Relaxed structures from a DFT study of the aqueous equilibrium [WO2F2(H2O)2] ⇌ [WO2F2(OH)(H2O)]⁻ + H⁺

They can include metastable forms and fragments. Learned potentials proposed many of the starting structures.

A dissolved species (2 F, 4 H, 4 O and 1 W atoms, singlet), relaxed in B3LYP-D4 in a continuum of water:
11
pbc="F F F"
W -0.517 -0.51 -0.825
F 0.804 0.595 -1.65
F -1.35 -1.131 0.778
O -1.91 0.008 -1.698
O -0.127 -2.025 -1.551
O -0.633 1.422 0.457
O 1.303 -0.758 0.599
H -0.774 1.312 1.412
H 0.096 2.06 0.369
H 1.993 -0.073 0.568
H 1.114 -0.899 1.542

A dissolved species (2 F, 2 H, 3 O and 1 W atoms, singlet), relaxed in B3LYP-D4 in a continuum of water:
8
pbc="F F F"
W 0.623 -0.527 -0.046
F 1.389 1.175 -0.442
F -0.903 -1.587 0.387
O 1.175 -1.4 -1.418
O -1.068 0.862 -0.074
O 1.641 -0.982 1.26
H -0.94 1.826 -0.011
H -1.917 0.633 0.345

A dissolved species (2 F, 4 H, 4 O and 1 W atoms, singlet), relaxed in B3LYP-D4 in a continuum of water:
11
pbc="F F F"
W 0.991 -0.026 -0.481
F 0.806 -1.705 0.411
F 0.237 1.674 -0.917
O 2.503 0.487 0.17
O 1.398 -0.579 -2.062
O -0.038 0.584 1.515
O -1.235 -0.546 -0.893
H -0.45 -0.129 2.031
H -0.703 1.292 1.467
H -1.867 0.194 -0.889
H -1.642 -1.245 -0.353

A dissolved species (2 F, 4 H, 4 O and 1 W atoms, singlet), relaxed in B3LYP-D4 in a continuum of water:
11
pbc="F F F"
W 0.354 0.486 0.701
F 1.301 1.536 -0.608
F 2.03 -0.468 0.696
O 0.128 -0.806 -1.251
O -0.448 -1.035 1.479
O -1.253 1.288 0.098
O 0.561 1.431 2.105
H -0.718 -1.267 -1.383
H -1.655 1.068 -0.759
H -0.621 -1.873 1.018
H 0.321 -0.361 -2.094

A dissolved species (2 F, 4 H, 4 O and 1 W atoms, singlet), relaxed in B3LYP-D4 in a continuum of water:
11
pbc="F F F"
W -0.514 -0.471 -0.796
F 0.762 0.74 -1.547
F -1.475 -1.144 0.713
O -1.863 -0.034 -1.779
O 0.043 -1.951 -1.486
O -0.724 1.378 0.54
O 1.219 -0.743 0.733
H -0.949 1.259 1.479
H -0.023 2.052 0.509
H 2.041 -1.111 0.367
H 1.482 0.026 1.267

A dissolved species (2 F, 4 H, 4 O and 1 W atoms, singlet), relaxed in B3LYP-D4 in a continuum of water:
11
pbc="F F F"
W -0.513 -0.472 -0.795
F 0.726 0.63 -1.746
F -1.361 -0.984 0.842
O -1.934 -0.091 -1.695
O -0.052 -2.026 -1.386
O -0.581 1.495 0.379
O 1.358 -0.635 0.576
H -0.707 1.46 1.343
H 0.108 2.162 0.216
H 1.433 -0.017 1.322
H 1.522 -1.521 0.943

A dissolved species with 12 outer waters (2 F, 28 H, 16 O and 1 W atoms, singlet), relaxed in B3LYP-D4 in a continuum of water:
47
pbc="F F F"
W -1.069 -0.256 -1.628
F 0.415 0.897 -2.064
F -2.456 -0.981 -0.535
O -2.08 0.282 -2.931
O -0.397 -1.744 -2.216
O -1.523 1.476 -0.345
O 0.165 -0.646 0.238
H -1.849 1.26 0.58
H -0.789 2.148 -0.229
H 1.023 -1.153 0.135
H 0.357 0.083 0.891
O -0.034 5.839 0.55
H 0.041 6.095 1.483
H -0.941 6.084 0.305
O 0.468 3.162 0.167
H 1.371 3.072 -0.231
H 0.298 4.125 0.304
O -2.148 0.88 2.187
H -2.16 -0.099 2.225
H -1.226 1.094 2.444
O -1.493 -1.937 2.123
H -0.864 -1.592 1.451
H -0.954 -2.095 2.914
O 2.503 -1.882 0.052
H 2.412 -2.851 -0.168
H 2.95 -1.847 0.912
O 0.603 1.276 2.077
H 1.415 1.268 2.605
H 0.64 2.088 1.508
O 3.011 2.768 -0.765
H 3.133 1.823 -1.027
H 3.646 2.919 -0.048
O 3.097 0.178 -1.743
H 2.998 -0.566 -1.109
H 2.188 0.328 -2.058
O -0.478 -4.392 -1.257
H -0.495 -3.484 -1.622
H -1.091 -4.368 -0.483
O -3.562 2.715 -2.702
H -3.37 2.997 -1.795
H -3.06 1.881 -2.798
O -2.217 -4.297 0.89
H -1.978 -3.484 1.397
H -2.083 -5.03 1.509
O 2.141 -4.467 -0.584
H 1.167 -4.51 -0.785
H 2.273 -5.058 0.173

A dissolved species with 12 outer waters (2 F, 28 H, 16 O and 1 W atoms, singlet), relaxed in B3LYP-D4 in a continuum of water:
47
pbc="F F F"
W -1.248 0.319 -1.39
F 0.476 1.025 -1.843
F -2.658 -0.223 -0.217
O -2.157 1.426 -2.374
O -1.202 -1.133 -2.348
O -1.045 1.742 0.261
O 0.014 -0.85 0.067
H -1.216 1.415 1.202
H -0.251 2.353 0.288
H 0.698 -1.431 -0.378
H 0.451 -0.474 0.883
O 3.019 1.519 0.995
H 2.395 2.194 0.644
H 3.223 0.913 0.243
O 1.247 0 2.279
H 1.695 -0.732 2.73
H 1.968 0.574 1.889
O 3.652 -0.352 -0.94
H 3.653 -0.022 -1.851
H 3.037 -1.119 -0.95
O -2.85 -1.458 2.813
H -2.381 -2.114 2.243
H -2.868 -1.858 3.695
O -1.339 0.867 2.717
H -0.411 0.551 2.766
H -1.889 0.047 2.762
O 1.818 -2.476 -0.986
H 1.636 -3.252 -0.391
H 1.588 -2.768 -1.881
O 0.906 4.401 -2.191
H 1.156 5.333 -2.279
H -0.07 4.375 -2.362
O 1.027 -4.434 0.713
H 1.52 -4.475 1.547
H 0.158 -4.027 0.947
O -1.362 -3.047 1.085
H -0.901 -2.23 0.789
H -1.854 -3.317 0.273
O 1.06 3.353 0.272
H 1.056 3.801 -0.619
H 0.99 4.065 0.927
O -1.791 4.183 -2.59
H -1.982 3.223 -2.496
H -2.271 4.604 -1.86
O -2.501 -3.488 -1.404
H -2.039 -2.732 -1.823
H -2.156 -4.272 -1.859

A dissolved species with 12 outer waters (2 F, 28 H, 16 O and 1 W atoms, singlet), relaxed in B3LYP-D4 in a continuum of water:
47
pbc="F F F"
W 0.489 1.142 1.76
F 0.857 2.715 0.657
F 2.428 0.987 1.529
O 0.564 0.183 -0.367
O 0.487 -0.641 2.268
O -1.329 1.336 1.364
O 0.478 1.908 3.297
H -0.123 -0.535 -0.443
H -1.758 1.202 0.455
H 0.987 -1.471 1.872
H 0.354 0.789 -1.129
O -2.451 0.944 -0.969
H -2.23 -0.015 -1.024
H -1.819 1.374 -1.586
O -0.209 1.767 -2.423
H -0.052 1.39 -3.302
H 0.419 2.535 -2.336
O -1.965 -2.06 1.991
H -1.169 -1.558 2.261
H -2.711 -1.434 2.166
O 1.662 -2.678 1.375
H 2.014 -2.453 0.483
H 0.942 -3.344 1.247
O 1.576 3.7 -1.843
H 2.454 3.293 -2.051
H 1.434 3.502 -0.899
O 2.628 -1.559 -0.97
H 2.513 -1.973 -1.839
H 1.898 -0.901 -0.889
O -5.013 0.85 0.123
H -5.531 0.182 -0.351
H -4.19 0.952 -0.403
O -0.499 -4.38 1.324
H -1.178 -3.712 1.552
H -0.771 -4.728 0.461
O 4.346 0.597 -0.463
H 3.909 -0.231 -0.762
H 3.785 0.871 0.287
O 4 2.517 -2.39
H 3.982 2.057 -3.243
H 4.132 1.801 -1.716
O -3.686 0.039 2.444
H -4.242 0.256 1.658
H -2.902 0.609 2.323
O -1.451 -1.579 -0.632
H -1.36 -2.39 -1.154
H -1.698 -1.856 0.289

A dissolved species with 12 outer waters (2 F, 28 H, 16 O and 1 W atoms, singlet), relaxed in B3LYP-D4 in a continuum of water:
47
pbc="F F F"
W 0.748 0.678 1.768
F 1.53 2.235 0.913
F 2.577 0.058 1.589
O 0.723 0.005 -0.431
O 0.245 -1.08 2.03
O -0.977 1.322 1.297
O 0.777 1.268 3.388
H -0.175 -0.22 -0.735
H -1.482 0.851 0.575
H 0.411 -1.919 1.391
H 1.132 0.581 -1.137
O 0.633 -3.038 0.55
H -0.103 -3.006 -0.118
H 1.446 -2.86 0.008
O 4.018 -0.144 -1.378
H 3.359 0.498 -1.721
H 4.705 -0.186 -2.06
O -1.776 1.135 4.767
H -2.328 1.859 4.434
H -0.897 1.292 4.368
O -1.256 -2.772 -1.398
H -1.636 -1.893 -1.188
H -0.618 -2.601 -2.126
O -3.821 -1.292 1.264
H -3.286 -1.261 2.102
H -4.615 -0.767 1.447
O -2.183 -0.206 -0.538
H -2.859 -0.6 0.087
H -2.688 0.262 -1.221
O 1.135 3.997 -1.744
H 0.352 3.957 -1.139
H 0.836 4.502 -2.515
O 2.69 -2.608 -1.21
H 3.169 -1.747 -1.215
H 2.093 -2.553 -1.987
O -0.975 3.866 0.019
H -0.981 3.007 0.494
H -1.849 3.925 -0.397
O 1.917 1.478 -2.284
H 1.65 2.427 -2.134
H 1.644 1.264 -3.189
O -2.198 -1.297 3.441
H -1.333 -1.328 2.983
H -2.162 -0.442 3.93
O 0.782 -2.322 -3.281
H 0.817 -2.904 -4.056
H 0.809 -1.422 -3.644

A dissolved species (2 F, 3 H, 4 O and 1 W atoms, charge -1, singlet), relaxed in B3LYP-D4 in a continuum of water:
10
pbc="F F F"
W 0.702 0.003 -0.523
F -0.109 -1.765 -0.002
F 1.991 -0.539 0.839
O 1.03 1.715 -0.391
O 1.628 -0.511 -1.902
O -1.047 0.281 -1.332
O -0.495 0.412 1.537
H -1.555 -0.528 -1.503
H -1.023 1.227 1.522
H -1.122 -0.297 1.754

A dissolved species (2 F, 1 H, 3 O and 1 W atoms, charge -1, singlet), relaxed in B3LYP-D4 in a continuum of water:
7
pbc="F F F"
W 0.328 -0.022 0.216
F 1.582 -1.49 0.509
F -0.533 -1.492 -0.778
O 1.423 1.005 -0.655
O 0.332 0.459 1.887
O -1.361 0.854 -0.158
H -1.772 0.686 -1.021

A dissolved species (2 F, 1 H, 3 O and 1 W atoms, charge -1, singlet), relaxed in B3LYP-D4 in a continuum of water:
7
pbc="F F F"
W -0.122 -0.334 -0.158
F -1.042 1.4 -0.318
F -1.546 -0.756 -1.428
O -0.442 -1.72 0.84
O 1.187 -0.714 -1.234
O 0.844 0.606 1.236
H 1.122 1.519 1.061

A dissolved species (2 F, 3 H, 4 O and 1 W atoms, charge -1, singlet), relaxed in B3LYP-D4 in a continuum of water:
10
pbc="F F F"
W -0.087 0.124 0.03
F -0.755 1.982 0.122
F -1.763 -0.368 1.014
O 0.242 -1.776 0.13
O 1.359 0.516 -0.818
O 0.597 0.475 1.828
O -1.24 -0.021 -1.542
H 1.06 -2.109 -0.271
H 1.46 0.912 1.898
H -0.874 0.266 -2.392

A dissolved species (2 F, 1 H, 3 O and 1 W atoms, charge -1, singlet), relaxed in B3LYP-D4 in a continuum of water:
7
pbc="F F F"
W 0.435 0.01 0.085
F 0.402 1.412 1.411
F -0.111 -1.291 -1.248
O 1.587 0.791 -0.96
O -1.498 0.387 0.106
O 1.228 -1.164 1.098
H -2.045 -0.146 -0.491

A dissolved species (2 F, 3 H, 4 O and 1 W atoms, charge -1, singlet), relaxed in B3LYP-D4 in a continuum of water:
10
pbc="F F F"
W 0.227 -0.72 0.431
F -0.912 -1.273 -1.124
F 1.64 -1.329 -0.781
O 0.113 -2.169 1.384
O 0.396 1.092 -1.161
O 1.285 0.314 1.361
O -1.426 0.185 0.938
H -0.267 1.032 -1.868
H 0.27 1.97 -0.765
H -1.327 0.898 1.587

A dissolved species with 12 outer waters (2 F, 27 H, 16 O and 1 W atoms, charge -1, singlet), relaxed in B3LYP-D4 in a continuum of water:
46
pbc="F F F"
W 1.229 0.719 -0.135
F 0.936 -1.282 -0.503
F 2.473 -0.111 1.14
O 1.253 2.262 0.691
O 2.376 0.946 -1.419
O -0.397 1.001 -1.158
O -0.266 0.071 1.482
H -1.1 0.298 -1.242
H -0.834 0.792 1.858
H -0.88 -0.68 1.3
O 0.78 -2.193 3.964
H 1.195 -1.294 3.975
H -0.124 -2.052 4.284
O -0.25 -2.232 -2.757
H 0.304 -1.996 -1.984
H -1.116 -1.853 -2.502
O -2.294 -0.882 -1.397
H -2.295 -1.358 -0.531
H -3.201 -0.575 -1.542
O 0.014 1.978 -3.686
H -0.162 1.68 -2.761
H -0.854 2.23 -4.035
O -1.837 2.081 2.408
H -2.715 1.806 2.71
H -1.97 2.518 1.527
O 0.494 -3.233 1.396
H 0.817 -2.562 0.76
H 0.662 -2.846 2.288
O 2.102 0.222 3.86
H 2.355 0.1 2.923
H 1.562 1.047 3.835
O -1.876 3.099 -0.108
H -2.726 3.101 -0.573
H -1.355 2.377 -0.534
O 0.738 2.631 3.418
H -0.227 2.492 3.335
H 1.024 2.609 2.479
O 3.548 -0.737 -4.248
H 2.573 -0.654 -4.401
H 3.881 -1.193 -5.035
O 0.84 -0.511 -4.639
H 0.549 0.386 -4.353
H 0.423 -1.127 -3.99
O -1.926 -2.092 1.017
H -2.573 -2.29 1.71
H -1.149 -2.691 1.173

A dissolved species with 12 outer waters (2 F, 27 H, 16 O and 1 W atoms, charge -1, singlet), relaxed in B3LYP-D4 in a continuum of water:
46
pbc="F F F"
W 1.347 -0.873 0.585
F 0.555 -2.441 1.543
F 2.533 -0.909 2.134
O 1.771 0.785 0.154
O 2.368 -1.826 -0.466
O -0.288 -0.883 -0.438
O -0.028 0.067 2.199
H -0.969 -1.594 -0.319
H -0.378 0.97 1.958
H -0.832 -0.499 2.32
O 0.407 -0.46 -3.982
H 0.598 0.322 -3.411
H -0.553 -0.436 -4.112
O 1.526 3.422 0.839
H 1.529 3.882 -0.034
H 1.701 2.477 0.615
O 0.84 1.767 -2.328
H -0.092 1.783 -2.01
H 1.316 1.399 -1.551
O -1.576 1.409 -1.028
H -1.194 0.517 -0.812
H -2.437 1.24 -1.44
O -2.218 -1.58 2.377
H -2.246 -2.048 1.512
H -3.089 -1.168 2.481
O 3.276 4.417 2.709
H 2.642 4.062 2.039
H 2.731 4.605 3.487
O 1.195 -2.849 -2.787
H 0.875 -2.017 -3.21
H 1.679 -2.537 -1.992
O -0.681 -4.44 -1.613
H -1.134 -4.938 -2.31
H -0.032 -3.855 -2.088
O -2.202 -2.772 -0.16
H -1.712 -3.459 -0.69
H -2.974 -2.529 -0.694
O -1.009 2.482 1.471
H -0.168 2.957 1.277
H -1.335 2.204 0.585
O 1.529 4.402 -1.768
H 0.777 4.973 -1.983
H 1.269 3.505 -2.091
O -1.4 -3.309 4.4
H -1.733 -2.706 3.697
H -2.182 -3.518 4.933
